Relaxed structures from a DFT study of these cases:
- the reaction C2H5O* + H2 → EtOH + H* at a full inhibitor layer of ethanol (bound by EtOH → C2H5O* + ½ H2; 4.7 per nm²) on bare Cu(111)
- H2 adsorbed on a full inhibitor layer of ethanol (bound by EtOH → C2H5O* + ½ H2; 4.7 per nm²) on bare Cu(111)

They can include metastable forms and reference structures, such as a clean host or a free molecule. Learned potentials proposed many of the starting structures, and made any amorphous part.

A slab (C12Cu108H31O6), relaxed in r2SCAN+rVV10 with the first 54 atoms held:
157
Lattice="13.0813 0 0 -6.5407 11.3288 0 0 0 25" pbc="T T F"
Cu 2.907 0 6
Cu 7.267 0 6
Cu 11.628 0 6
Cu 0.727 1.259 6
Cu 5.087 1.259 6
Cu 9.448 1.259 6
Cu -1.454 2.518 6
Cu 2.907 2.518 6
Cu 7.267 2.518 6
Cu 0.727 3.776 6
Cu 5.087 3.776 6
Cu 9.448 3.776 6
Cu -1.454 5.035 6
Cu 2.907 5.035 6
Cu 7.267 5.035 6
Cu -3.634 6.294 6
Cu 0.727 6.294 6
Cu 5.087 6.294 6
Cu -1.454 7.552 6
Cu 2.907 7.552 6
Cu 7.267 7.552 6
Cu -3.634 8.811 6
Cu 0.727 8.811 6
Cu 5.087 8.811 6
Cu -5.814 10.07 6
Cu -1.454 10.07 6
Cu 2.907 10.07 6
Cu 1.454 0 8.056
Cu 5.814 0 8.056
Cu 10.174 0 8.056
Cu -0.727 1.259 8.056
Cu 3.634 1.259 8.056
Cu 7.994 1.259 8.056
Cu 1.454 2.518 8.056
Cu 5.814 2.518 8.056
Cu 10.174 2.518 8.056
Cu -0.727 3.776 8.056
Cu 3.634 3.776 8.056
Cu 7.994 3.776 8.056
Cu -2.907 5.035 8.056
Cu 1.454 5.035 8.056
Cu 5.814 5.035 8.056
Cu -0.727 6.294 8.056
Cu 3.634 6.294 8.056
Cu 7.994 6.294 8.056
Cu -2.907 7.552 8.056
Cu 1.454 7.552 8.056
Cu 5.814 7.552 8.056
Cu -5.087 8.811 8.056
Cu -0.727 8.811 8.056
Cu 3.634 8.811 8.056
Cu -2.907 10.07 8.056
Cu 1.454 10.07 8.056
Cu 5.814 10.07 8.056
Cu 6.528 11.315 10.041
Cu 2.163 1.246 10.102
Cu 6.511 1.242 10.09
Cu 10.898 1.244 10.115
Cu -0.016 2.512 10.146
Cu 4.346 2.495 10.087
Cu 8.724 2.5 10.083
Cu 2.176 3.759 10.117
Cu 6.55 3.78 10.094
Cu 10.892 3.751 10.085
Cu 0.003 5.025 10.076
Cu 4.34 5.014 10.095
Cu 8.716 5.014 10.124
Cu -2.199 6.305 10.128
Cu 2.174 6.284 10.11
Cu 6.551 6.28 10.086
Cu -0.001 7.546 10.148
Cu 4.344 7.535 10.079
Cu 8.706 7.527 10.087
Cu -2.188 8.8 10.081
Cu 2.153 8.794 10.123
Cu 6.549 8.79 10.107
Cu -0.003 10.035 10.103
Cu -4.376 10.083 10.112
Cu 4.349 10.061 10.098
Cu -2.188 11.316 10.123
Cu 2.195 11.316 10.117
Cu 7.261 0.02 12.077
Cu 0.681 1.213 12.134
Cu 2.879 2.52 12.117
Cu 7.246 2.497 12.084
Cu 5.1 3.763 12.088
Cu 9.417 3.789 12.123
Cu -1.472 5.026 12.06
Cu 0.689 6.293 12.122
Cu 5.092 6.274 12.08
Cu 2.965 7.497 12.137
Cu -3.677 8.81 12.058
Cu 5.1 8.777 12.085
Cu -1.482 10.091 12.108
Cu 5.106 11.28 12.131
Cu 9.409 1.192 12.173
Cu 5.154 1.26 12.191
Cu -1.424 2.511 12.184
Cu 0.689 3.707 12.164
Cu 3.003 5.01 12.169
Cu 7.211 4.957 12.179
Cu -3.603 6.286 12.182
Cu -1.505 7.492 12.192
Cu 7.229 7.595 12.167
Cu 0.753 8.83 12.238
Cu 2.939 10.089 12.169
Cu 7.232 10.06 12.178
Cu -3.689 11.25 12.173
H 13.055 0.002 13.135
O 3.597 1.243 13.488
O 10.123 2.519 13.503
O 1.481 5.029 13.474
O 7.95 6.266 13.508
O -0.872 8.849 13.534
O 2.376 8.737 13.567
H -3.221 9.177 14.781
C 3.517 1.363 14.903
C 10.005 2.589 14.918
H 4.082 3.441 14.924
H 8.003 3.373 14.889
C 1.425 5.017 14.894
C 7.816 6.347 14.923
H 5.694 6.693 14.891
C -1.075 9.085 14.92
H 8.088 1.611 15.003
H -0.694 4.691 14.984
H 6.147 4.989 15.04
H -0.223 6.393 14.99
C 2.625 8.772 14.962
H 3.158 10.848 15.006
H 5.433 2.317 15.124
H -2.577 7.568 15.145
H 3.647 8.417 15.15
H -0.937 10.157 15.115
H 2.466 1.528 15.177
H 1.687 4.011 15.246
H 8.073 7.364 15.237
C 8.553 2.541 15.34
H 10.47 3.522 15.261
H 2.18 5.714 15.278
C -2.453 8.636 15.346
H 1.44 10.536 15.286
H 3.832 0.414 15.353
H 10.567 1.754 15.356
C 4.388 2.499 15.391
C 0.042 5.402 15.369
H 8.541 5.661 15.383
C 6.407 6.004 15.354
H 1.936 8.078 15.462
H -0.305 8.548 15.489
C 2.449 10.176 15.497
H 8.459 2.609 16.428
H 6.306 6.073 16.44
H -2.615 8.816 16.412
H 4.316 2.608 16.477
H -0.015 5.411 16.46
H 2.618 10.213 16.577
